Relaxed structures from a DFT study of interstitial Na in GaAl7N8 (Cm)

They can include metastable forms and reference structures, such as a clean host or a free molecule. Learned potentials proposed many of the starting structures, and made any amorphous part.

A periodic cell (Al28Ga4N32Na, charge +1), relaxed in r2SCAN:
65
Lattice="-5.0094 -6.2314 -5.3961 5.0094 -6.2314 5.3961 -5.0098 -6.2314 5.3975" pbc="T T T"
Al -5.01 -7.76 -2.693
N -4.369 -9.306 -1.855
Al -2.371 -9.194 -1.878
N -4.396 -6.224 -1.782
Al -2.499 -6.196 -1.793
Al -2.472 -3.127 -1.787
Na -3.37 -10.876 -0.882
Ga -10.008 -12.45 0.009
Al -5.045 -12.506 0.042
N -6.923 -12.444 -0.002
N -1.948 -12.442 0.005
N -6.982 -9.342 -0.008
Ga -5.061 -9.277 0.036
N -1.894 -9.346 0.009
Al -4.99 -6.215 0.018
N -1.944 -6.222 0.002
N -1.887 -3.103 0.009
Al -7.515 -10.896 0.915
N 0.607 -10.862 0.943
Al -2.487 -7.78 0.912
N 0.618 -7.81 0.932
N -4.375 -7.737 0.931
Al -2.503 -4.659 0.9
N 0.624 -4.633 0.909
N 0.618 -1.573 0.93
N -4.38 -10.927 0.966
Al -2.389 -10.895 1.089
Al -0.039 -4.658 2.639
Al -4.956 -13.982 2.704
N -1.899 -14.005 2.714
N -6.853 -13.924 2.666
N -6.901 -10.896 2.706
Al -5.003 -10.894 2.732
Al 0.053 -10.889 2.743
Al -4.957 -7.798 2.704
N -1.899 -7.787 2.715
Al -0.001 -7.793 2.706
N -1.911 -4.656 2.696
N -1.839 -10.888 2.813
Al 2.605 -6.361 3.522
N -4.429 -15.561 3.601
Al -2.521 -15.567 3.587
Al -2.471 -12.46 3.647
N -4.356 -12.443 3.577
N -4.391 -9.34 3.613
Al -2.497 -9.325 3.643
N 0.649 -9.327 3.578
N -4.39 -6.225 3.564
Al -2.492 -6.217 3.592
N 0.607 -6.242 3.587
Al -4.991 -15.567 5.411
Ga -5.005 -12.455 5.4
N -1.887 -12.463 5.437
Al -4.992 -9.332 5.404
N -1.945 -9.325 5.434
Ga 0.006 -9.34 5.409
Al -2.507 -14.022 6.297
Al -2.494 -10.898 6.316
N 0.62 -10.922 6.325
Al -2.507 -7.756 6.295
N 0.634 -7.76 6.327
Al 2.521 -7.783 6.308
N -1.843 -14.084 8.065
N -1.893 -10.898 8.121
Al 0.016 -10.897 8.101

A periodic cell (Al28Ga4N32Na, charge -1), relaxed in r2SCAN:
65
Lattice="-5.0094 -6.2314 -5.3961 5.0094 -6.2314 5.3961 -5.0098 -6.2314 5.3975" pbc="T T T"
Al -4.954 -7.785 -2.71
N -4.42 -6.232 -1.867
N -4.338 -9.294 -1.794
Al -2.455 -9.317 -1.774
Al -2.456 -3.147 -1.774
Al -2.403 -6.233 -1.668
N -6.915 -12.464 0.021
N -1.954 -12.464 0.019
Ga -0.005 -12.464 0.019
N -6.993 -9.363 -0.003
Ga -5.074 -9.373 -0.005
N -1.906 -9.333 0.03
Al 0.014 -9.293 0.026
Al -4.751 -6.232 0.042
Al 0.014 -3.173 0.026
N -1.906 -3.131 0.03
N -2.714 -6.232 0.168
Al -7.519 -10.91 0.922
N -4.392 -10.927 0.866
Al -2.497 -10.907 0.922
N 0.619 -10.864 0.901
N 0.619 -1.601 0.901
N -4.553 -7.882 1.013
Al -2.701 -7.894 0.954
N 0.678 -7.824 0.954
Al -2.702 -4.57 0.954
N 0.677 -4.641 0.955
Na -0.925 -6.232 1.471
N -1.814 -14.086 2.681
N -6.881 -14.015 2.698
Al -4.969 -14.004 2.658
N -6.881 -10.913 2.699
Al -4.969 -10.924 2.658
Al 0.056 -10.91 2.686
N -1.814 -10.841 2.681
Al 0.101 -7.89 2.749
N -1.886 -7.808 2.721
N -1.886 -4.657 2.721
Al 0.101 -4.573 2.75
Al -5.062 -7.813 2.767
N -4.033 -12.464 3.178
N -4.42 -15.553 3.613
Al -2.514 -15.566 3.604
Al -2.252 -12.464 3.554
N -4.42 -9.375 3.614
Al -2.514 -9.362 3.605
N 0.671 -9.401 3.602
N -4.4 -6.233 3.57
Al -2.512 -6.232 3.638
N 0.569 -6.232 3.588
Al 2.477 -6.232 3.622
Ga -4.876 -12.467 4.884
N -1.804 -12.464 5.398
N -1.984 -9.333 5.394
Ga -0.065 -9.323 5.391
Al 0.001 -6.232 5.396
Al -2.453 -13.996 6.303
Al -2.454 -10.933 6.304
Al -2.51 -7.786 6.318
N 0.617 -7.769 6.262
Al 2.512 -7.789 6.318
N 0.456 -10.815 6.409
N -1.933 -14.018 8.152
N -1.932 -10.909 8.152
Al -0.053 -10.884 8.163

A periodic cell (Al28Ga4N32Na, charge -3), relaxed in r2SCAN:
65
Lattice="-5.0094 -6.2314 -5.3961 5.0094 -6.2314 5.3961 -5.0098 -6.2314 5.3975" pbc="T T T"
Ga -5.013 -6.239 -5.374
Al -4.932 -7.812 -2.752
N -4.426 -6.234 -1.904
Al -7.487 -9.349 -1.811
N -4.326 -9.281 -1.765
Al -2.448 -9.315 -1.77
Al -2.457 -6.209 -1.761
Al -2.46 -3.135 -1.771
N -6.918 -12.464 0.014
N -1.962 -12.463 0.05
N -6.962 -9.343 -0.027
Ga -5.054 -9.348 0.015
N -1.923 -9.341 0.037
Al -4.748 -6.232 0.013
N -1.921 -3.121 0.039
Al -5.007 -12.46 0.073
N -2.643 -6.237 0.102
N 0.59 -10.841 0.844
Al -7.56 -10.877 0.866
N -4.416 -10.89 0.889
Al -2.654 -7.872 0.933
Al -2.645 -4.601 0.93
N 0.602 -1.643 0.851
Al -2.516 -10.906 0.956
N -4.516 -7.838 1.006
N 0.753 -4.588 1.105
N 0.784 -7.98 1.196
Na -0.73 -6.277 1.376
N -6.955 -10.868 2.625
Al 0.081 -10.881 2.646
N -1.781 -14.097 2.685
N -6.922 -14.023 2.658
Al -4.996 -10.894 2.742
N -1.777 -10.828 2.691
N -1.848 -7.789 2.717
N -1.84 -4.684 2.704
Al -4.967 -14.012 2.762
Al -5.013 -7.786 2.768
Al 0.118 -4.581 2.81
Al 0.116 -7.912 2.858
N -3.959 -12.442 2.964
Al -2.254 -12.464 3.548
N -4.349 -15.61 3.58
Al -2.48 -9.352 3.597
N -4.347 -9.308 3.571
N -4.361 -6.231 3.577
Al -2.476 -6.233 3.623
N 0.675 -9.436 3.68
N 0.591 -6.235 3.664
Al 2.497 -6.232 3.654
Ga -5.06 -12.409 4.587
Al -5 -15.335 5.376
N -1.796 -12.47 5.401
Al -5.006 -9.582 5.355
N -1.959 -9.354 5.392
Ga -0.047 -9.355 5.447
Al -2.448 -14.005 6.342
Al -2.447 -10.941 6.332
Al -2.534 -7.809 6.284
N 0.594 -7.797 6.299
Al 2.492 -7.79 6.346
N 0.499 -10.868 6.419
N -1.868 -14.001 8.19
N -1.882 -10.917 8.182
Al -0.008 -10.904 8.175

A periodic cell (Al28Ga4N32Na, charge -3, atomic moments summing to 1.1 μB), relaxed in r2SCAN:
65
Lattice="-5.0094 -6.2314 -5.3961 5.0094 -6.2314 5.3961 -5.0098 -6.2314 5.3975" pbc="T T T"
Al -4.937 -7.782 -2.716
N -4.372 -6.233 -1.866
Al -2.456 -9.332 -1.761
Al -2.457 -3.134 -1.761
N -4.331 -9.251 -1.744
Al -2.35 -6.233 -1.718
N -6.915 -12.464 0.027
N -1.976 -12.465 0.039
Ga -0.022 -12.464 0.021
N -1.901 -9.352 0.046
N -6.994 -9.337 -0.003
Ga -5.08 -9.29 0.008
Al 0.021 -9.254 0.03
Al -4.716 -6.233 0.034
Al 0.022 -3.212 0.03
N -1.9 -3.114 0.046
Al -5.001 -12.465 0.059
N -2.557 -6.233 0.128
N -4.438 -10.844 0.819
Al -7.533 -10.893 0.903
N 0.611 -10.88 0.884
N 0.612 -1.586 0.883
Al -2.548 -10.929 0.973
Al -2.622 -7.872 0.956
N -4.476 -7.833 1.028
Al -2.623 -4.594 0.956
N 0.705 -7.998 1.159
N 0.706 -4.466 1.16
Na -0.662 -6.231 1.287
N -1.793 -14.091 2.711
N -6.909 -14.048 2.667
Al -4.987 -14.028 2.653
N -3.955 -12.465 2.665
N -6.909 -10.88 2.667
Al -4.987 -10.904 2.654
Al 0.072 -10.916 2.68
N -1.794 -10.838 2.711
N -1.865 -7.792 2.738
N -1.865 -4.673 2.738
Al 0.078 -7.914 2.848
Al -5.04 -7.788 2.764
Al 0.078 -4.551 2.849
N -4.401 -15.598 3.596
Al -2.512 -15.565 3.608
Al -2.346 -12.465 3.591
Al -2.513 -9.363 3.608
N -4.401 -9.333 3.596
N -4.38 -6.233 3.584
Al -2.487 -6.233 3.632
N 0.571 -6.233 3.641
Al 2.475 -6.234 3.64
N 0.677 -9.447 3.652
Ga -4.712 -12.469 4.54
N -1.719 -12.464 5.439
N -1.985 -9.36 5.393
Ga -0.07 -9.409 5.403
N 0.571 -7.854 6.214
Al -2.507 -13.979 6.313
Al -2.507 -10.949 6.314
Al -2.523 -7.805 6.299
N 0.533 -10.865 6.424
Al 2.462 -7.769 6.369
N -1.902 -14.007 8.169
N -1.903 -10.923 8.17
Al -0.031 -10.91 8.16

A periodic cell (Al28Ga4N32Na, charge -2, atomic moments summing to 0.5 μB), relaxed in r2SCAN:
65
Lattice="-5.0094 -6.2314 -5.3961 5.0094 -6.2314 5.3961 -5.0098 -6.2314 5.3975" pbc="T T T"
Al -4.948 -7.797 -2.727
N -4.431 -6.232 -1.881
N -4.341 -9.282 -1.765
Al -2.462 -9.32 -1.77
Al -2.462 -3.145 -1.77
Al -2.433 -6.233 -1.713
N -6.923 -12.464 0.018
Al -5.014 -12.464 0.038
N -1.967 -12.464 0.037
Ga -0.013 -12.464 0.022
N -6.988 -9.352 -0.008
Ga -5.072 -9.36 0.016
N -1.92 -9.339 0.035
Al 0.005 -9.218 0.006
Al -4.755 -6.232 0.032
Al 0.005 -3.246 0.006
N -1.921 -3.125 0.035
N -2.683 -6.232 0.138
Al -7.542 -10.897 0.898
N -4.412 -10.911 0.886
Al -2.515 -10.906 0.94
N 0.601 -10.849 0.876
Al -2.682 -7.882 0.945
Al -2.682 -4.583 0.944
N 0.6 -1.616 0.876
N -4.539 -7.859 1.016
N 0.711 -7.873 1.054
N 0.711 -4.59 1.055
Na -0.832 -6.232 1.417
N -1.802 -14.095 2.686
N -6.921 -14.03 2.668
Al -4.988 -14.015 2.708
N -6.921 -10.898 2.668
Al -4.988 -10.913 2.709
Al 0.061 -10.899 2.668
N -1.802 -10.833 2.686
N -1.871 -7.795 2.715
N -1.871 -4.67 2.715
Al 0.103 -7.893 2.792
Al -5.048 -7.799 2.771
Al 0.104 -4.57 2.792
N -3.994 -12.464 3.06
N -4.392 -15.587 3.597
Al -2.504 -15.575 3.599
Al -2.252 -12.464 3.552
Al -2.505 -9.353 3.599
N 0.668 -9.414 3.63
N -4.393 -9.341 3.598
N -4.388 -6.233 3.575
Al -2.5 -6.232 3.63
N 0.574 -6.232 3.63
Al 2.48 -6.232 3.639
Ga -4.995 -12.466 4.696
N -1.805 -12.464 5.401
N -1.979 -9.343 5.388
Ga -0.063 -9.336 5.411
Al -2.464 -13.993 6.32
Al -2.464 -10.934 6.32
Al -2.533 -7.798 6.294
N 0.597 -7.786 6.282
Al 2.495 -7.79 6.337
N 0.47 -10.837 6.412
N -1.913 -14.013 8.169
N -1.912 -10.914 8.169
Al -0.038 -10.897 8.167

A periodic cell (Al28Ga4N32Na, atomic moments summing to 0.7 μB), relaxed in r2SCAN:
65
Lattice="-5.0094 -6.2314 -5.3961 5.0094 -6.2314 5.3961 -5.0098 -6.2314 5.3975" pbc="T T T"
Al -4.983 -7.784 -2.71
N -4.336 -9.276 -1.79
Al -2.449 -9.317 -1.779
N -4.447 -6.232 -1.831
Al -2.515 -6.233 -1.762
Al -2.449 -3.147 -1.779
N -6.912 -12.464 0.023
N -1.958 -12.464 0.011
Ga -0.01 -12.464 0.018
N -6.983 -9.353 0
Ga -5.053 -9.348 0.008
N -1.899 -9.345 0.019
Al 0.011 -9.315 0.017
Al -4.924 -6.232 0.018
N -1.899 -3.12 0.019
Al 0.011 -3.15 0.017
N -2.344 -6.232 0.073
Al -7.514 -10.908 0.916
N -4.394 -10.921 0.876
Al -2.5 -10.903 0.906
N 0.619 -10.867 0.912
Al -2.632 -7.861 0.913
Al -2.632 -4.604 0.913
N 0.619 -1.597 0.912
N -4.491 -7.804 0.973
N 0.651 -7.821 0.95
N 0.651 -4.644 0.951
Na -0.869 -6.232 1.632
N -1.848 -14.065 2.681
N -6.888 -14.003 2.702
Al -4.986 -14.018 2.657
N -6.889 -10.925 2.702
Al -4.986 -10.91 2.657
N -1.849 -10.862 2.682
Al 0.026 -10.913 2.686
Al -5.042 -7.797 2.743
N -1.889 -7.813 2.725
N -1.889 -4.652 2.725
Al 0.098 -7.915 2.775
Al 0.098 -4.55 2.775
N -4.154 -12.464 3.274
Al -2.33 -12.464 3.544
N -4.426 -15.563 3.602
Al -2.521 -15.567 3.601
N -4.426 -9.364 3.602
Al -2.521 -9.36 3.602
N 0.673 -9.421 3.606
N -4.403 -6.232 3.575
N 0.576 -6.232 3.586
Al 2.486 -6.232 3.612
Al -2.523 -6.233 3.651
Ga -4.829 -12.463 5.044
N -1.868 -12.464 5.39
N -1.973 -9.343 5.397
Ga -0.043 -9.348 5.404
Al 0.003 -6.232 5.397
Al -2.476 -14.01 6.309
Al -2.475 -10.917 6.309
Al -2.505 -7.788 6.311
N 0.615 -7.775 6.272
Al 2.509 -7.794 6.303
N 0.518 -10.892 6.369
N -1.923 -14.022 8.131
N -1.923 -10.905 8.131
Al -0.033 -10.899 8.139

A periodic cell (Al28Ga4N32Na, charge +1), relaxed in r2SCAN:
65
Lattice="-5.0094 -6.2314 -5.3961 5.0094 -6.2314 5.3961 -5.0098 -6.2314 5.3975" pbc="T T T"
Al -4.991 -7.76 -2.714
N -4.326 -9.254 -1.806
Al -2.435 -9.316 -1.807
N -4.411 -6.224 -1.811
Al -2.508 -6.221 -1.834
Al -2.435 -3.128 -1.807
N -6.901 -12.452 0.012
Ga -0.003 -12.453 0.001
N -6.963 -9.331 -0.014
Ga -5.021 -9.32 0.002
N -1.88 -9.348 -0.011
N -1.938 -6.223 -0.043
N -1.879 -3.095 -0.012
Al -7.501 -10.894 0.898
N -4.381 -10.913 0.877
Al -2.488 -10.895 0.883
N 0.628 -10.863 0.912
Al -2.542 -7.839 0.866
N 0.616 -7.796 0.913
N -4.407 -7.742 0.923
N 0.617 -4.65 0.912
Al -2.541 -4.605 0.865
N 0.629 -1.581 0.91
Na -0.843 -6.222 1.768
Al -4.991 -14.023 2.642
Al -4.99 -10.882 2.643
N -6.88 -14 2.682
N -1.874 -14.023 2.677
N -6.879 -10.906 2.682
N -1.872 -10.881 2.675
Al 0.02 -10.917 2.685
Al -5.013 -7.775 2.701
N -1.882 -7.809 2.71
N -1.881 -4.634 2.71
Al 0.11 -7.923 2.776
Al 0.111 -4.521 2.775
N -4.314 -12.453 3.421
Al -2.425 -12.451 3.547
N -4.418 -15.561 3.58
Al -2.516 -15.553 3.584
Al -2.515 -9.354 3.586
N 0.684 -9.421 3.591
N -4.418 -9.344 3.58
N -4.397 -6.221 3.56
N 0.597 -6.221 3.573
Al 2.509 -6.22 3.585
Al -2.528 -6.222 3.653
Ga -4.89 -12.454 5.172
Al -4.989 -15.569 5.39
N -1.902 -12.454 5.372
Al 0.007 -12.451 5.385
Ga -0.011 -9.355 5.399
Al -4.988 -9.338 5.39
N -1.954 -9.341 5.384
Al 0.015 -6.222 5.382
N 3.062 -6.222 5.383
Al -2.493 -14.003 6.288
Al -2.492 -10.902 6.287
N 0.604 -10.932 6.32
Al -2.491 -7.779 6.294
N 0.629 -7.761 6.273
Al 2.522 -7.779 6.28
N -1.906 -14.011 8.089
N -1.905 -10.895 8.088
Al -0.003 -10.898 8.097

A periodic cell (Al28Ga4N32Na, charge +1), relaxed in r2SCAN:
65
Lattice="-5.0094 -6.2314 -5.3961 5.0094 -6.2314 5.3961 -5.0098 -6.2314 5.3975" pbc="T T T"
Al -4.882 -7.647 -2.611
N -4.375 -9.347 -1.85
Al -2.471 -9.346 -1.792
Al -2.454 -6.209 -1.797
N -4.354 -6.148 -1.756
Al -2.477 -3.116 -1.821
Ga -10.005 -12.461 0.004
Al -5.002 -12.48 0.018
N -1.931 -12.451 -0.004
N -6.954 -9.347 0.02
Ga -5.003 -9.347 -0.004
N -1.89 -9.348 0.007
Al 0.01 -9.347 0.016
N -1.931 -6.243 -0.002
N -1.881 -3.114 -0.032
Al -7.496 -10.913 0.909
N -4.377 -10.946 0.894
Al -2.484 -10.899 0.899
N 0.632 -10.876 0.924
Al -2.485 -7.796 0.898
N 0.632 -7.818 0.924
N -4.378 -7.748 0.894
Al -2.539 -4.724 0.877
N 0.628 -4.635 0.926
N 0.626 -1.597 0.925
Na -0.843 -3.116 1.797
N -6.908 -14.013 2.705
Al -5.006 -14.018 2.716
N -1.873 -13.999 2.721
N -6.877 -10.904 2.693
Al -4.986 -10.917 2.661
N -1.872 -10.906 2.692
Al 0.021 -10.88 2.696
Al -4.986 -7.778 2.661
N -1.871 -7.785 2.69
Al 0.021 -7.815 2.697
N -1.875 -4.697 2.721
Al 0.123 -4.816 2.785
N -4.353 -9.348 3.495
N -4.428 -15.579 3.61
N -4.378 -12.454 3.557
Al -2.484 -12.449 3.6
Al -2.457 -9.345 3.558
N 0.638 -9.348 3.562
N 0.653 -6.314 3.64
Al 2.553 -6.255 3.598
N -4.38 -6.239 3.557
Al -2.486 -6.246 3.602
Al -2.552 -15.579 3.661
Al -4.874 -9.348 5.227
Ga -4.996 -12.464 5.399
N -1.891 -12.458 5.398
Al 0.007 -12.445 5.414
N -1.961 -9.348 5.382
Ga -0.001 -9.347 5.391
N -1.891 -6.236 5.4
Al -2.487 -14.013 6.306
Al -2.482 -10.909 6.303
N 0.604 -10.927 6.334
Al -2.484 -7.786 6.301
N 0.602 -7.767 6.333
Al 2.468 -7.737 6.275
N -1.867 -14.023 8.09
N -1.9 -10.912 8.104
Al 0.002 -10.907 8.112

A periodic cell (Al56Ga8N64Na, charge +1), relaxed in r2SCAN:
129
Lattice="-10.0192 -6.2314 0.0014 10.0192 -6.2314 -0.0014 -0.0004 -6.2314 10.7936" pbc="T T T"
Ga -0.009 -12.456 0.001
Al 0.001 -9.352 0.003
N 3.059 -9.352 0.001
N -1.902 -9.349 0.001
N -6.904 -6.228 0.004
Al -4.999 -6.232 0
N 3.107 -6.235 0.004
Al 5.017 -6.233 -0.001
Ga -5.008 -3.115 0
N -1.894 -3.117 0.004
N 3.052 -3.113 0
Al -2.505 -10.902 0.903
N 0.618 -10.872 0.925
Al 2.512 -10.909 0.907
Al -7.511 -7.769 0.879
N -4.382 -7.756 0.913
Al -2.495 -7.793 0.898
N 0.617 -7.825 0.922
Al 2.508 -7.802 0.88
N 5.635 -7.758 0.913
Al 7.523 -7.792 0.896
N -4.396 -4.706 0.922
Al -2.509 -4.671 0.894
Al 2.509 -4.678 0.898
N 5.62 -4.706 0.922
N 0.618 -4.641 0.901
N 0.617 -1.584 0.919
Al -0.045 -4.668 2.631
Al -0.011 -14.002 2.69
N -1.909 -10.901 2.701
Al -0.007 -10.901 2.698
N 3.121 -10.907 2.696
N 3.157 -7.869 2.653
Al -4.963 -7.759 2.685
N -1.906 -7.796 2.699
Al -0.011 -7.807 2.694
Al 5.054 -7.813 2.686
N 8.113 -7.791 2.697
N -6.861 -7.698 2.651
Al -5 -4.676 2.702
N -1.909 -4.67 2.693
N 3.101 -4.679 2.715
Al 5.016 -4.676 2.695
Al -7.389 -9.194 3.505
Al 2.598 -6.384 3.509
N 0.636 -3.084 3.539
Al -2.495 -12.462 3.597
N 0.592 -12.457 3.595
Al 2.495 -12.428 3.592
N 0.626 -9.35 3.56
Al 2.52 -9.379 3.597
N 5.613 -9.354 3.599
N -4.436 -9.34 3.593
Al -2.521 -9.348 3.593
Al 7.505 -9.347 3.59
N 0.603 -6.256 3.583
N -4.372 -6.222 3.566
Al -2.488 -6.232 3.597
N 5.619 -6.237 3.558
Na 1.626 -4.656 4.505
Ga -0.06 -15.517 5.434
N -1.911 -12.465 5.398
Al -0.001 -12.452 5.395
N 3.052 -12.465 5.389
Ga 5.006 -12.463 5.396
N -6.923 -9.362 5.392
Ga -0.013 -9.359 5.395
Al -5.003 -9.344 5.402
N -1.97 -9.349 5.395
N 3.107 -9.348 5.395
Al 5.015 -9.349 5.396
N 8.044 -9.347 5.398
Al -0.048 -6.291 5.437
N -1.919 -6.236 5.405
N 3.044 -6.221 5.388
Ga 5.012 -6.237 5.4
Al -2.514 -14.012 6.312
N 0.614 -13.971 6.33
Al 2.508 -14.02 6.305
N -4.411 -10.873 6.328
Al -2.507 -10.911 6.306
N 0.612 -10.937 6.318
Al 2.505 -10.903 6.304
N 5.616 -10.873 6.32
Al 7.503 -10.911 6.312
N -4.403 -7.823 6.322
Al -2.516 -7.795 6.313
N 0.612 -7.778 6.33
Al 2.507 -7.8 6.306
N 5.618 -7.822 6.321
N 0.628 -4.71 6.354
Al -7.406 -10.909 6.481
Al -0.012 -17.139 8.118
Al -5.006 -14.023 8.103
N -1.895 -14.022 8.099
Al 0.002 -14.017 8.108
N 3.111 -14.031 8.099
Al -4.96 -10.904 8.131
N -1.901 -10.91 8.098
Al 0.002 -10.907 8.096
N 3.111 -10.903 8.097
Al 5.01 -10.904 8.099
N 8.115 -10.91 8.1
Al -5.006 -7.793 8.102
N -1.896 -7.784 8.099
Al 0.002 -7.791 8.108
N 3.111 -7.79 8.099
N -6.859 -10.902 8.197
Al -2.494 -15.58 8.995
N 0.596 -15.58 8.998
Al 2.497 -15.564 9.018
Al -7.498 -12.48 9.022
N -4.403 -12.471 9
Al -2.503 -12.469 8.992
N 0.625 -12.463 8.956
Al 2.52 -12.462 8.991
N 5.596 -12.464 8.993
Al 7.499 -12.464 8.989
Al 2.495 -9.351 8.987
N -4.37 -9.34 8.965
Al -2.478 -9.344 8.998
N 0.592 -9.348 8.993
N 5.63 -9.348 8.957
N 0.629 -6.232 8.961
N -1.95 -12.463 10.791
Ga -0.002 -12.469 10.784
N 8.06 -12.461 10.788
Al 0.008 -9.341 10.786
Ga 5.008 -9.345 10.792

A periodic cell (Al56Ga8N64Na, charge -1), relaxed in r2SCAN:
129
Lattice="-10.0192 -6.2314 0.0014 10.0192 -6.2314 -0.0014 -0.0004 -6.2314 10.7936" pbc="T T T"
N -1.904 -9.348 0.012
Al 0.021 -9.309 0.003
N -6.842 -6.231 0.008
Al -4.761 -6.231 0.025
Al 5.043 -6.231 -0.001
Al 0.021 -3.154 0.003
N -1.904 -3.116 0.012
N -2.718 -6.231 0.165
Al -2.483 -10.912 0.9
N 0.636 -10.866 0.909
Al 2.558 -10.915 0.89
Al -2.707 -7.902 0.933
Al -7.461 -7.779 0.891
N 0.648 -7.827 0.945
Al 2.501 -7.772 0.89
Al 7.536 -7.783 0.899
N 5.644 -7.738 0.923
Al 2.501 -4.691 0.89
N 5.644 -4.724 0.923
Al -2.707 -4.561 0.933
N 0.647 -4.636 0.945
N 0.636 -1.596 0.908
N -4.559 -7.894 0.989
N -4.558 -4.568 0.989
Na -0.94 -6.232 1.45
Al -4.996 -10.91 2.699
N -1.885 -10.902 2.698
Al 0.022 -10.915 2.682
N 3.081 -10.912 2.725
Al 4.959 -10.885 2.741
Al 0.082 -7.888 2.738
Al -9.997 -7.779 2.683
N -6.939 -7.782 2.726
Al -5.061 -7.81 2.742
N -1.89 -7.811 2.708
N 3.124 -7.785 2.696
Al 5.024 -7.784 2.698
N 8.135 -7.793 2.697
N -1.89 -4.653 2.708
N 3.123 -4.678 2.696
Al 0.082 -4.576 2.738
Al -2.473 -12.463 3.598
N 0.587 -12.463 3.587
Al 2.481 -12.463 3.604
N -4.414 -9.359 3.615
Al -2.51 -9.358 3.605
N 0.654 -9.392 3.586
Al -7.477 -9.345 3.606
Al 2.542 -9.349 3.604
N 5.606 -9.335 3.614
Al 7.509 -9.337 3.604
N -4.4 -6.231 3.557
Al -2.516 -6.232 3.626
N 0.588 -6.232 3.576
Al 2.511 -6.232 3.584
N 5.65 -6.231 3.56
N 0.654 -3.071 3.586
Ga -4.999 -12.462 5.4
N -1.891 -12.463 5.396
Al 0.017 -12.463 5.386
N 3.065 -12.463 5.4
Ga 5.015 -12.462 5.407
N -6.893 -9.351 5.399
Al -4.99 -9.355 5.408
N -1.946 -9.355 5.398
Ga -10.018 -9.347 5.401
Ga 0.001 -9.347 5.4
N 3.126 -9.342 5.398
Al 5.029 -9.339 5.407
N 8.073 -9.34 5.396
N -1.885 -6.231 5.403
Al 0.02 -6.231 5.39
N 3.061 -6.231 5.386
Al -2.492 -14.006 6.318
N 0.634 -14.008 6.266
Al 2.526 -14.026 6.307
Al -7.494 -10.903 6.305
N -4.382 -10.872 6.316
Al -2.492 -10.92 6.318
N 0.635 -10.917 6.266
Al 2.526 -10.899 6.307
N 5.665 -10.871 6.302
Al 7.549 -10.902 6.303
N -4.355 -7.822 6.303
Al -2.47 -7.792 6.305
N 0.628 -7.753 6.311
Al 2.525 -7.791 6.304
N 5.637 -7.822 6.314
N 0.628 -4.709 6.31
Al 0.038 -14.016 8.044
Al 0.039 -10.91 8.044
N 3.217 -14.073 8.065
Al -4.987 -14.007 8.1
N -1.866 -14.015 8.09
Al -9.984 -10.907 8.102
N -6.894 -10.897 8.091
Al -4.987 -10.918 8.1
N -1.865 -10.912 8.091
N 3.217 -10.852 8.065
Al 5.084 -10.877 8.082
N 8.149 -10.907 8.098
Al -4.934 -7.817 8.083
N -1.871 -7.788 8.099
Al 0.035 -7.787 8.101
N 3.125 -7.797 8.089
N 0.949 -12.463 8.565
N -4.416 -12.463 8.93
Al 2.722 -12.463 8.905
Al -2.452 -15.561 8.994
N 0.61 -15.565 8.977
Al 2.516 -15.573 8.973
Al -7.436 -12.463 9.016
N 5.631 -12.462 8.983
Al 7.539 -12.463 8.987
N -4.343 -9.36 8.961
Al -2.452 -9.365 8.994
N 0.609 -9.36 8.978
Al 2.515 -9.352 8.973
N 5.677 -9.334 8.96
N 0.663 -6.231 8.952
Al -2.417 -12.464 9.117
Ga 0.089 -12.465 10.26
N 3.034 -15.555 10.77
Ga 4.961 -15.519 10.768
Ga -9.984 -12.463 10.788
N 3.145 -12.463 10.766
N 8.089 -12.463 10.786
N 3.033 -9.371 10.77
Ga 4.961 -9.406 10.768
